Relaxed structures from a DFT study of Y in place of Al at the 180° domain wall on (21-30) in wurtzite AlN

They can include metastable forms and reference structures, such as a clean host or a free molecule. Learned potentials proposed many of the starting structures, and made any amorphous part.

The defect with the wall at one place (Al107N108Y), relaxed in r2SCAN+rVV10:
216
Lattice="9.9454 0 0 0 8.2116 0 -0.0002 2.931 27.5021" pbc="T T T"
N 2.641 0.239 0.388
N 7.611 0.242 0.394
Al 4.554 0.251 0.394
Al 9.524 0.251 0.406
N 0.155 1.982 0.729
Al 2.069 1.968 0.729
N 5.124 1.983 0.725
Al 7.038 1.971 0.73
N 2.636 5.527 1.406
Al 4.556 5.529 1.414
N 7.608 5.529 1.409
Al 9.527 5.53 1.42
N 0.167 7.277 1.727
Al 2.053 7.271 1.712
N 5.138 7.277 1.721
Al 7.023 7.272 1.715
N 2.65 2.59 2.397
Al 4.539 2.588 2.392
N 7.622 2.591 2.399
Al 9.512 2.589 2.394
N 0.165 4.34 2.736
Al 2.055 4.345 2.728
N 5.137 4.34 2.734
Al 7.027 4.346 2.729
N 2.646 7.867 3.407
Al 4.541 7.868 3.412
N 7.618 7.868 3.409
Al 9.514 7.869 3.415
N 0.159 1.414 3.747
Al 2.056 1.412 3.748
N 5.132 1.414 3.746
Al 7.029 1.412 3.748
N 2.646 4.931 4.421
Al 4.542 4.93 4.425
N 7.619 4.931 4.422
Al 9.514 4.93 4.425
N 0.16 6.688 4.756
Al 2.058 6.69 4.755
N 5.132 6.689 4.756
Al 7.03 6.69 4.756
N 2.646 2 5.438
Al 4.544 1.999 5.438
N 7.619 2.001 5.438
Al 9.517 1.999 5.438
N 0.16 3.757 5.771
Al 2.056 3.759 5.769
N 5.133 3.758 5.772
Al 7.028 3.759 5.769
N 2.646 7.275 6.446
Al 4.542 7.277 6.446
N 7.618 7.276 6.446
Al 9.515 7.277 6.443
N 0.159 0.821 6.785
Al 2.055 0.82 6.782
N 5.132 0.822 6.787
Al 7.027 0.821 6.782
N 2.651 4.349 7.459
Al 4.541 4.343 7.466
N 7.623 4.349 7.46
Al 9.514 4.343 7.463
N 0.164 6.099 7.789
Al 2.054 6.101 7.799
N 5.136 6.099 7.795
Al 7.024 6.102 7.798
N 2.654 1.41 8.474
Al 4.538 1.416 8.483
N 7.625 1.412 8.474
Al 9.511 1.417 8.48
N 0.152 3.159 8.78
Al 2.071 3.158 8.777
N 5.121 3.161 8.787
Al 7.041 3.159 8.778
N 2.64 6.706 9.466
Al 4.554 6.719 9.464
N 7.609 6.71 9.462
Al 9.523 6.722 9.452
N 0.155 8.447 9.802
Al 2.069 8.435 9.801
N 5.124 8.449 9.809
Al 7.038 8.439 9.801
Al 0.253 3.769 10.552
N 2.167 3.758 10.555
Al 5.226 3.77 10.562
N 7.138 3.76 10.555
Al 2.743 5.487 10.892
N 4.654 5.501 10.891
Al 7.712 5.49 10.887
N 9.627 5.5 10.867
Al 0.25 9.048 11.578
N 2.171 9.045 11.578
Al 5.224 9.049 11.587
N 7.142 9.047 11.576
Al 2.754 2.579 11.881
N 4.641 2.586 11.893
Al 7.726 2.58 11.879
N 9.611 2.583 11.875
Al 0.273 6.11 12.521
N 2.161 6.11 12.56
Al 5.238 6.107 12.557
N 7.125 6.11 12.553
N 9.615 7.85 12.89
Al 2.754 7.864 12.9
N 4.643 7.859 12.908
Al 7.723 7.861 12.894
Al 0.261 3.172 13.564
N 2.159 3.173 13.579
Al 5.239 3.177 13.586
N 7.136 3.176 13.58
Al 2.749 4.931 13.915
N 4.643 4.935 13.915
Al 7.726 4.937 13.903
N 9.622 4.942 13.851
Al 0.268 8.429 14.579
N 2.162 8.443 14.599
Al 5.236 8.447 14.6
N 7.132 8.444 14.59
Al 2.749 1.996 14.929
N 4.644 1.995 14.932
Al 7.723 1.989 14.924
N 9.621 1.959 14.886
Al 0.262 5.521 15.532
N 2.167 5.515 15.617
Al 5.239 5.534 15.597
N 7.118 5.543 15.583
Al 2.744 7.28 15.962
N 4.639 7.284 15.96
Al 7.724 7.284 15.952
N 9.63 7.279 15.964
Al 0.264 2.571 16.554
N 2.17 2.595 16.628
Al 5.237 2.568 16.627
N 7.117 2.558 16.619
N 9.525 4.274 16.699
Al 7.672 4.328 16.9
Al 2.823 4.343 16.956
N 4.715 4.345 16.959
Al 5.241 7.882 17.645
N 7.125 7.886 17.634
Al 0.26 7.942 17.654
N 2.164 7.866 17.665
Al 2.741 9.636 18
N 4.636 9.632 17.999
Al 7.729 9.638 17.992
N 9.633 9.704 17.988
Y 0.186 4.922 18.667
N 2.392 4.929 18.676
Al 5.262 4.931 18.678
N 7.226 4.927 18.675
Al 2.821 6.711 19.022
N 4.715 6.712 19.023
Al 7.677 6.762 19.034
N 9.535 6.96 19.072
N 2.164 10.212 19.706
Al 5.241 10.185 19.7
N 7.125 10.169 19.698
Al 0.255 10.159 19.752
Al 2.821 3.745 20.055
N 4.716 3.746 20.054
Al 7.675 3.711 20.098
N 9.529 3.592 20.255
N 2.171 7.27 20.713
Al 5.239 7.281 20.741
Al 0.265 7.311 20.762
N 7.119 7.278 20.753
Al 2.748 9.036 21.069
N 4.641 9.037 21.069
Al 7.731 9.03 21.08
N 9.624 9.028 21.131
N 2.169 4.332 21.736
Al 0.262 4.302 21.815
Al 5.239 4.343 21.762
N 7.119 4.344 21.776
Al 2.746 6.097 22.078
N 4.64 6.1 22.082
Al 7.726 6.097 22.087
N 9.63 6.085 22.082
Al 0.264 9.627 22.801
N 2.163 9.62 22.767
Al 5.235 9.622 22.764
N 7.133 9.625 22.768
Al 2.753 3.166 23.103
N 4.644 3.168 23.106
Al 7.728 3.168 23.117
N 9.621 3.161 23.173
Al 0.263 6.684 23.782
N 2.16 6.682 23.773
Al 5.238 6.687 23.774
N 7.137 6.685 23.78
Al 2.754 8.44 24.112
N 4.65 8.444 24.115
Al 7.725 8.443 24.116
N 9.62 8.437 24.134
Al 0.271 3.755 24.837
N 2.161 3.76 24.796
Al 5.238 3.753 24.801
N 7.126 3.759 24.804
Al 2.756 5.513 25.133
N 4.645 5.511 25.127
Al 7.726 5.512 25.139
N 9.617 5.511 25.139
Al 0.269 9.036 25.826
N 2.156 9.031 25.805
Al 5.242 9.038 25.814
N 7.128 9.034 25.809
Al 2.741 10.779 26.114
N 4.658 10.782 26.121
Al 7.712 10.781 26.121
N 9.633 10.778 26.143
Al 0.254 6.132 26.806
N 2.169 6.117 26.801
Al 5.226 6.13 26.798
N 7.14 6.119 26.804
Al 2.741 7.847 27.134
Al 7.713 7.849 27.137
N 4.654 7.859 27.139
N 9.627 7.858 27.148

The defect with the wall at one place (Al107N108Y), relaxed in r2SCAN+rVV10:
216
Lattice="9.9454 0 0 0 8.2116 0 -0.0002 2.931 27.5021" pbc="T T T"
N 2.646 0.241 0.361
N 7.617 0.239 0.361
Al 4.559 0.252 0.369
Al 9.532 0.251 0.358
N 0.158 1.982 0.673
Al 2.072 1.972 0.694
N 5.13 1.982 0.697
Al 7.042 1.969 0.699
N 2.643 5.529 1.383
Al 4.561 5.53 1.393
N 7.614 5.527 1.384
Al 9.535 5.529 1.384
N 0.174 7.276 1.681
Al 2.058 7.273 1.685
N 5.144 7.279 1.699
Al 7.03 7.272 1.688
Al 9.512 2.591 2.327
N 2.66 2.592 2.36
Al 4.547 2.588 2.363
N 7.624 2.591 2.367
N 0.17 4.331 2.696
Al 2.062 4.343 2.701
N 5.142 4.341 2.714
Al 7.031 4.345 2.706
N 2.649 7.869 3.386
Al 4.546 7.87 3.393
N 7.626 7.866 3.385
Al 9.524 7.866 3.37
N 0.163 1.424 3.658
Al 2.059 1.419 3.709
N 5.142 1.416 3.721
Al 7.036 1.412 3.721
N 2.653 4.926 4.397
Al 4.549 4.929 4.407
N 7.623 4.925 4.405
Al 9.517 4.91 4.386
N 0.164 6.653 4.692
Al 2.062 6.683 4.73
N 5.141 6.689 4.738
Al 7.036 6.689 4.735
Al 9.523 2.003 5.338
N 2.667 2.024 5.389
Al 4.546 2.016 5.403
N 7.617 1.997 5.423
N 0.155 3.76 5.77
Al 2.061 3.766 5.758
N 5.146 3.765 5.767
Al 7.041 3.762 5.768
N 2.668 7.252 6.426
Al 4.547 7.262 6.434
N 7.615 7.288 6.434
Al 9.521 7.264 6.361
N 0.26 0.756 6.506
Al 2.112 0.81 6.707
N 5.07 0.827 6.765
Al 6.962 0.825 6.763
N 2.66 4.368 7.44
N 7.62 4.348 7.471
Al 4.544 4.364 7.451
Al 9.525 4.423 7.46
Al 2.056 6.12 7.798
N 5.149 6.114 7.805
Al 7.043 6.118 7.806
N 0.152 6.186 7.794
N 2.559 1.409 8.481
Al 4.523 1.412 8.484
N 7.393 1.411 8.482
Y 9.598 1.404 8.473
Al 2.108 3.243 8.841
N 5.07 3.194 8.829
Al 6.964 3.193 8.828
N 0.249 3.442 8.878
N 2.66 6.651 9.504
Al 4.544 6.667 9.506
N 7.621 6.694 9.512
Al 9.529 6.641 9.558
Al 2.109 8.404 9.904
N 5.069 8.439 9.86
Al 6.963 8.438 9.861
N 0.256 8.285 10.061
Al 4.546 3.763 10.547
N 7.614 3.752 10.519
N 2.665 3.759 10.559
Al 9.519 3.792 10.568
N 0.161 5.51 10.937
Al 2.054 5.512 10.886
N 5.144 5.519 10.875
Al 7.037 5.518 10.874
N 7.616 9.025 11.542
N 2.666 9.038 11.582
Al 4.545 9.036 11.568
Al 9.523 8.996 11.621
N 0.155 2.566 11.888
Al 2.059 2.578 11.893
N 5.145 2.582 11.888
Al 7.039 2.579 11.884
N 2.652 6.106 12.574
Al 4.55 6.104 12.57
N 7.622 6.101 12.572
Al 9.521 6.108 12.607
Al 2.057 7.862 12.923
N 5.141 7.861 12.912
Al 7.032 7.86 12.909
N 0.163 7.854 12.979
N 2.648 3.166 13.585
Al 4.547 3.168 13.579
N 7.625 3.164 13.578
Al 9.522 3.165 13.588
N 0.164 4.918 13.94
Al 2.06 4.925 13.922
N 5.135 4.925 13.921
Al 7.031 4.921 13.918
Al 4.547 8.447 14.607
Al 9.513 8.448 14.643
N 2.658 8.453 14.61
N 7.623 8.453 14.602
N 0.168 1.993 14.945
Al 2.058 1.994 14.944
N 5.14 1.993 14.933
Al 7.029 1.995 14.939
N 2.657 5.516 15.615
Al 4.542 5.52 15.62
N 7.629 5.513 15.611
Al 9.515 5.518 15.632
N 0.152 7.26 15.949
Al 2.073 7.263 15.926
N 5.127 7.264 15.927
Al 7.043 7.261 15.92
N 2.645 2.601 16.61
Al 4.558 2.612 16.603
N 7.616 2.599 16.607
Al 9.53 2.614 16.611
Al 2.072 4.33 16.943
N 5.131 4.341 16.945
Al 7.044 4.329 16.94
N 0.158 4.34 16.954
Al 0.261 7.876 17.714
N 2.174 7.867 17.702
Al 5.23 7.875 17.701
N 7.144 7.863 17.696
Al 2.747 9.596 18.038
N 4.661 9.607 18.033
Al 7.716 9.593 18.037
N 9.63 9.606 18.037
Al 0.258 4.943 18.728
N 2.177 4.941 18.717
Al 5.229 4.942 18.722
N 7.148 4.939 18.714
Al 2.762 6.685 19.023
N 4.646 6.69 19.029
Al 7.732 6.684 19.02
N 9.617 6.689 19.035
Al 0.272 10.213 19.702
N 2.162 10.215 19.707
Al 5.245 10.212 19.7
N 7.135 10.214 19.706
Al 2.758 3.758 20.037
N 4.648 3.753 20.042
Al 7.73 3.758 20.035
N 9.62 3.752 20.044
Al 0.271 7.281 20.723
N 2.167 7.28 20.717
Al 5.244 7.281 20.72
N 7.139 7.28 20.715
Al 2.756 9.037 21.056
N 4.652 9.038 21.055
Al 7.728 9.036 21.055
N 9.625 9.038 21.055
Al 0.27 4.343 21.733
N 2.166 4.344 21.73
Al 5.243 4.342 21.733
N 7.138 4.343 21.729
Al 2.755 6.103 22.064
N 4.653 6.101 22.064
Al 7.727 6.102 22.063
N 9.624 6.101 22.064
Al 0.268 9.623 22.746
N 2.166 9.625 22.746
Al 5.241 9.623 22.746
N 7.138 9.624 22.746
Al 2.756 3.172 23.077
N 4.652 3.17 23.081
Al 7.729 3.171 23.077
N 9.624 3.17 23.079
Al 0.27 6.69 23.751
N 2.166 6.689 23.754
Al 5.242 6.69 23.754
N 7.138 6.688 23.755
Al 2.757 8.445 24.09
N 4.653 8.446 24.096
Al 7.73 8.444 24.09
N 9.626 8.445 24.093
Al 0.271 3.756 24.772
N 2.162 3.762 24.768
Al 5.244 3.756 24.774
N 7.133 3.761 24.767
Al 2.76 5.514 25.107
N 4.649 5.511 25.103
Al 7.731 5.513 25.108
N 9.62 5.511 25.097
Al 0.273 9.041 25.788
N 2.159 9.036 25.782
Al 5.246 9.04 25.791
N 7.131 9.034 25.782
Al 2.744 10.784 26.086
N 4.663 10.785 26.095
Al 7.714 10.782 26.085
N 9.632 10.784 26.088
Al 0.261 6.134 26.76
N 2.176 6.123 26.771
Al 5.231 6.132 26.772
N 7.145 6.118 26.774
Al 7.716 7.848 27.109
Al 2.747 7.851 27.109
N 4.66 7.861 27.117
N 9.629 7.86 27.11

The defect with the wall at one place (Al107N108Y), relaxed in r2SCAN+rVV10:
216
Lattice="9.9454 0 0 0 8.2116 0 -0.0002 2.931 27.5021" pbc="T T T"
N 2.643 0.241 0.373
N 7.615 0.241 0.374
Al 4.557 0.252 0.378
Al 9.529 0.252 0.379
N 0.156 1.981 0.711
Al 2.071 1.97 0.714
N 5.128 1.982 0.711
Al 7.042 1.97 0.715
N 2.64 5.528 1.392
Al 4.559 5.53 1.399
N 7.612 5.528 1.392
Al 9.531 5.53 1.398
N 0.17 7.277 1.703
Al 2.056 7.272 1.696
N 5.143 7.278 1.705
Al 7.028 7.272 1.697
N 2.654 2.59 2.382
Al 4.543 2.587 2.378
N 7.626 2.59 2.383
Al 9.516 2.588 2.375
N 0.169 4.34 2.712
Al 2.059 4.345 2.71
N 5.141 4.34 2.718
Al 7.031 4.346 2.711
N 2.65 7.866 3.392
Al 4.545 7.867 3.397
N 7.622 7.866 3.393
Al 9.518 7.868 3.394
N 0.164 1.412 3.727
Al 2.061 1.411 3.731
N 5.137 1.413 3.732
Al 7.033 1.411 3.733
N 2.652 4.931 4.403
Al 4.547 4.93 4.408
N 7.623 4.932 4.404
Al 9.519 4.931 4.398
N 0.164 6.688 4.738
Al 2.063 6.689 4.74
N 5.137 6.688 4.744
Al 7.035 6.69 4.742
N 2.651 1.998 5.422
Al 4.55 1.996 5.424
N 7.624 1.998 5.424
Al 9.522 1.996 5.417
N 0.166 3.756 5.735
Al 2.061 3.758 5.748
Al 7.032 3.758 5.749
N 5.138 3.756 5.754
N 2.651 7.274 6.434
Al 4.549 7.276 6.435
N 7.623 7.274 6.436
Al 9.52 7.276 6.429
N 0.161 0.82 6.766
Al 2.057 0.819 6.766
N 5.141 0.82 6.774
Al 7.036 0.821 6.773
Al 4.547 4.343 7.445
N 7.626 4.347 7.439
Al 9.518 4.341 7.419
N 2.663 4.35 7.436
N 0.167 6.087 7.771
Al 2.057 6.096 7.785
N 5.142 6.096 7.788
Al 7.031 6.099 7.789
N 2.663 1.406 8.456
Al 4.545 1.412 8.467
N 7.629 1.413 8.474
Al 9.52 1.417 8.467
N 0.181 3.166 8.712
Al 2.092 3.158 8.754
N 5.115 3.161 8.771
Al 7.036 3.165 8.762
Al 9.532 6.701 9.44
N 2.64 6.692 9.458
Al 4.549 6.708 9.458
N 7.619 6.704 9.457
N 0.184 8.412 9.751
Al 2.089 8.429 9.781
N 5.116 8.44 9.797
Al 7.033 8.429 9.794
Al 0.244 3.778 10.469
N 2.169 3.753 10.549
Al 5.221 3.788 10.543
N 7.112 3.793 10.529
Al 2.727 5.491 10.903
N 4.639 5.508 10.904
Al 7.712 5.502 10.9
N 9.635 5.506 10.905
Al 0.243 9.031 11.502
N 9.507 2.511 11.598
Al 5.216 9.03 11.582
N 7.112 9.021 11.575
N 2.175 9.054 11.566
Al 7.67 2.564 11.809
Al 2.818 2.578 11.865
N 4.699 2.586 11.879
N 2.155 6.111 12.585
Al 5.239 6.125 12.563
N 7.117 6.134 12.557
Al 0.259 6.185 12.571
Al 2.737 7.879 12.915
N 4.625 7.868 12.924
Al 7.724 7.882 12.914
N 9.622 7.942 12.91
Y 0.179 3.165 13.575
N 2.385 3.172 13.592
Al 5.258 3.175 13.599
N 7.222 3.171 13.592
Al 2.815 4.952 13.943
N 4.71 4.955 13.944
Al 7.672 5.003 13.957
N 9.531 5.201 13.991
Al 5.237 8.426 14.623
N 7.12 8.411 14.621
N 2.159 8.453 14.625
Al 0.253 8.402 14.674
Al 2.814 1.988 14.971
N 4.71 1.988 14.972
Al 7.671 1.955 15.016
N 9.528 1.838 15.169
N 2.167 5.512 15.633
Al 5.234 5.523 15.662
N 7.115 5.52 15.674
Al 0.262 5.552 15.681
Al 2.744 7.279 15.988
N 4.636 7.278 15.989
Al 7.726 7.272 16.001
N 9.62 7.27 16.05
Al 0.259 2.546 16.733
N 2.166 2.574 16.656
Al 5.235 2.585 16.681
N 7.116 2.586 16.695
Al 2.743 4.339 16.998
N 4.637 4.342 17.003
Al 7.722 4.339 17.007
N 9.626 4.328 17.003
Al 0.262 7.869 17.718
N 2.16 7.862 17.685
Al 5.233 7.864 17.682
N 7.13 7.867 17.688
Al 2.749 9.619 18.026
N 4.642 9.62 18.026
Al 7.723 9.621 18.039
N 9.618 9.614 18.09
Al 0.261 4.926 18.703
N 2.158 4.928 18.692
Al 5.236 4.929 18.695
N 7.134 4.929 18.699
Al 2.75 6.686 19.035
N 4.647 6.687 19.034
Al 7.721 6.688 19.039
N 9.617 6.681 19.051
N 2.163 10.21 19.719
Al 5.234 10.208 19.717
N 7.128 10.209 19.726
Al 0.267 10.209 19.751
Al 2.751 3.758 20.048
N 4.647 3.757 20.048
Al 7.721 3.756 20.053
N 9.619 3.758 20.059
Al 0.263 7.273 20.738
N 2.161 7.275 20.727
Al 5.236 7.275 20.726
N 7.133 7.276 20.73
Al 2.752 9.033 21.068
N 4.647 9.033 21.067
Al 7.722 9.034 21.073
N 9.619 9.029 21.087
Al 0.264 4.345 21.747
N 2.161 4.344 21.739
Al 5.236 4.343 21.74
N 7.133 4.344 21.743
Al 2.751 6.102 22.078
N 4.647 6.101 22.077
Al 7.723 6.102 22.08
N 9.619 6.1 22.086
Al 0.264 9.62 22.77
N 2.162 9.622 22.759
Al 5.236 9.621 22.759
N 7.133 9.623 22.762
Al 2.752 3.17 23.088
N 4.648 3.17 23.09
Al 7.725 3.17 23.09
N 9.621 3.17 23.095
Al 0.265 6.689 23.772
N 2.162 6.687 23.769
Al 5.238 6.689 23.767
N 7.134 6.687 23.77
Al 2.754 8.444 24.104
N 4.649 8.445 24.108
Al 7.726 8.444 24.106
N 9.621 8.444 24.115
Al 0.268 3.755 24.788
N 2.158 3.761 24.779
Al 5.24 3.755 24.784
N 7.13 3.761 24.78
Al 2.756 5.512 25.122
N 4.645 5.51 25.117
Al 7.728 5.512 25.123
N 9.617 5.51 25.12
Al 0.271 9.04 25.806
N 2.156 9.035 25.795
Al 5.243 9.04 25.803
N 7.128 9.035 25.796
Al 2.74 10.783 26.098
N 4.659 10.784 26.106
Al 7.712 10.783 26.099
N 9.632 10.784 26.107
Al 0.256 6.13 26.786
N 2.171 6.118 26.788
Al 5.229 6.13 26.785
N 7.143 6.118 26.789
Al 2.743 7.848 27.12
Al 7.714 7.848 27.12
N 4.656 7.859 27.125
N 9.628 7.859 27.126

The defect with the wall at one place (Al107N108Y), relaxed in r2SCAN+rVV10:
216
Lattice="9.9454 0 0 0 8.2116 0 -0.0002 2.931 27.5021" pbc="T T T"
N 2.641 0.241 0.373
N 7.613 0.241 0.373
Al 4.555 0.252 0.378
Al 9.527 0.252 0.379
N 0.154 1.982 0.71
Al 2.068 1.97 0.714
N 5.126 1.982 0.71
Al 7.04 1.97 0.713
N 2.638 5.528 1.392
Al 4.556 5.53 1.399
N 7.609 5.529 1.391
Al 9.528 5.53 1.398
N 0.167 7.277 1.704
Al 2.053 7.272 1.697
N 5.14 7.278 1.705
Al 7.025 7.272 1.696
N 2.651 2.591 2.382
Al 4.54 2.588 2.376
N 7.623 2.591 2.381
Al 9.513 2.588 2.375
N 0.166 4.34 2.714
Al 2.056 4.346 2.712
N 5.137 4.341 2.718
Al 7.027 4.346 2.71
N 2.646 7.866 3.393
Al 4.542 7.868 3.397
N 7.619 7.867 3.391
Al 9.515 7.868 3.395
N 0.16 1.412 3.726
Al 2.057 1.411 3.73
N 5.133 1.413 3.729
Al 7.029 1.412 3.73
N 2.647 4.932 4.406
Al 4.542 4.932 4.407
N 7.619 4.934 4.402
Al 9.515 4.933 4.4
N 0.16 6.69 4.741
Al 2.058 6.691 4.743
N 5.132 6.69 4.744
Al 7.031 6.692 4.741
N 2.647 1.998 5.42
Al 4.544 1.998 5.419
N 7.619 2 5.419
Al 9.516 1.997 5.415
N 0.163 3.755 5.737
Al 7.027 3.759 5.747
Al 2.058 3.756 5.754
N 5.132 3.757 5.753
N 2.646 7.277 6.439
Al 4.544 7.278 6.437
N 7.619 7.28 6.434
Al 9.517 7.277 6.434
N 0.158 0.825 6.765
Al 2.053 0.825 6.767
N 5.135 0.826 6.77
Al 7.032 0.827 6.769
N 2.646 4.341 7.446
Al 4.538 4.347 7.439
N 7.618 4.346 7.432
Al 9.516 4.344 7.415
N 0.158 6.091 7.778
Al 2.053 6.095 7.783
N 5.132 6.101 7.788
Al 7.028 6.101 7.779
N 2.651 1.415 8.457
Al 4.539 1.413 8.461
N 7.625 1.42 8.466
Al 9.521 1.408 8.466
N 0.168 3.176 8.754
Al 2.059 3.169 8.808
N 5.129 3.168 8.784
Al 7.012 3.176 8.778
N 2.651 6.671 9.482
Al 4.532 6.694 9.483
N 7.628 6.696 9.47
Al 9.516 6.68 9.475
N 0.183 8.404 9.749
Al 2.093 8.427 9.774
N 5.109 8.441 9.788
Al 7.033 8.438 9.78
N 7.552 3.811 10.44
Al 9.469 3.799 10.386
N 2.667 3.761 10.482
Al 4.588 3.798 10.462
N 0.147 5.506 10.833
Al 2.072 5.487 10.824
N 5.112 5.537 10.824
Al 7.023 5.536 10.807
Al 0.257 9.025 11.502
N 9.527 2.481 11.642
N 2.184 9.041 11.562
Al 5.225 9.03 11.573
N 7.115 9.011 11.565
Al 7.652 2.547 11.836
Al 2.833 2.542 11.902
N 4.743 2.579 11.892
N 2.174 6.107 12.606
Al 5.227 6.137 12.602
N 7.131 6.141 12.581
Al 0.247 6.191 12.604
Al 2.744 7.865 12.913
N 4.627 7.876 12.924
Al 7.734 7.876 12.908
N 9.627 7.94 12.912
Y 0.191 3.169 13.574
N 2.392 3.165 13.595
Al 5.271 3.175 13.597
N 7.222 3.175 13.596
Al 2.821 4.948 13.937
N 4.709 4.949 13.947
Al 7.678 5.005 13.951
N 9.53 5.198 13.998
Al 5.244 8.432 14.625
N 7.127 8.415 14.618
N 2.165 8.451 14.623
Al 0.258 8.404 14.675
Al 2.82 1.983 14.977
N 4.715 1.99 14.974
Al 7.679 1.955 15.017
N 9.534 1.839 15.169
N 2.171 5.508 15.633
Al 5.239 5.522 15.665
N 7.119 5.519 15.673
Al 0.267 5.551 15.685
Al 2.748 7.275 15.986
N 4.641 7.278 15.987
Al 7.73 7.272 15.997
N 9.624 7.27 16.049
Al 0.263 2.546 16.733
N 2.17 2.572 16.658
Al 5.24 2.585 16.683
N 7.121 2.586 16.696
Al 2.747 4.338 16.999
N 4.64 4.342 17.004
Al 7.726 4.34 17.007
N 9.63 4.327 17.004
Al 0.265 7.868 17.717
N 2.164 7.86 17.684
Al 5.237 7.864 17.681
N 7.133 7.866 17.686
Al 2.753 9.617 18.027
N 4.645 9.619 18.026
Al 7.727 9.62 18.039
N 9.622 9.613 18.091
Al 0.264 4.925 18.704
N 2.161 4.927 18.693
Al 5.239 4.928 18.695
N 7.137 4.929 18.699
Al 2.752 6.685 19.035
N 4.65 6.687 19.033
Al 7.723 6.688 19.038
N 9.62 6.68 19.051
N 2.166 10.209 19.719
Al 5.236 10.207 19.717
N 7.131 10.209 19.725
Al 0.269 10.209 19.752
Al 2.753 3.757 20.049
N 4.649 3.756 20.048
Al 7.723 3.756 20.053
N 9.621 3.757 20.06
Al 0.265 7.273 20.737
N 2.163 7.275 20.726
Al 5.238 7.275 20.726
N 7.135 7.276 20.729
Al 2.754 9.032 21.069
N 4.649 9.032 21.067
Al 7.724 9.033 21.072
N 9.621 9.028 21.087
Al 0.265 4.345 21.747
N 2.162 4.344 21.74
Al 5.238 4.342 21.74
N 7.134 4.344 21.742
Al 2.752 6.101 22.078
N 4.648 6.101 22.076
Al 7.724 6.101 22.08
N 9.62 6.1 22.085
Al 0.265 9.62 22.77
N 2.163 9.622 22.759
Al 5.237 9.621 22.759
N 7.134 9.622 22.762
Al 2.753 3.17 23.088
N 4.648 3.17 23.09
Al 7.725 3.17 23.09
N 9.621 3.169 23.095
Al 0.265 6.689 23.772
N 2.162 6.687 23.769
Al 5.238 6.689 23.766
N 7.134 6.687 23.77
Al 2.754 8.443 24.104
N 4.649 8.445 24.108
Al 7.726 8.443 24.105
N 9.621 8.444 24.115
Al 0.267 3.755 24.788
N 2.158 3.76 24.779
Al 5.239 3.755 24.785
N 7.13 3.76 24.78
Al 2.755 5.512 25.122
N 4.644 5.51 25.116
Al 7.727 5.512 25.122
N 9.617 5.509 25.119
Al 0.27 9.04 25.806
N 2.155 9.034 25.795
Al 5.242 9.04 25.803
N 7.127 9.035 25.796
Al 2.739 10.783 26.098
N 4.658 10.785 26.106
Al 7.711 10.783 26.099
N 9.631 10.784 26.108
Al 0.255 6.13 26.786
N 2.169 6.118 26.788
Al 5.227 6.131 26.784
N 7.141 6.118 26.788
Al 2.741 7.848 27.12
Al 7.713 7.848 27.12
N 4.654 7.859 27.125
N 9.627 7.859 27.126
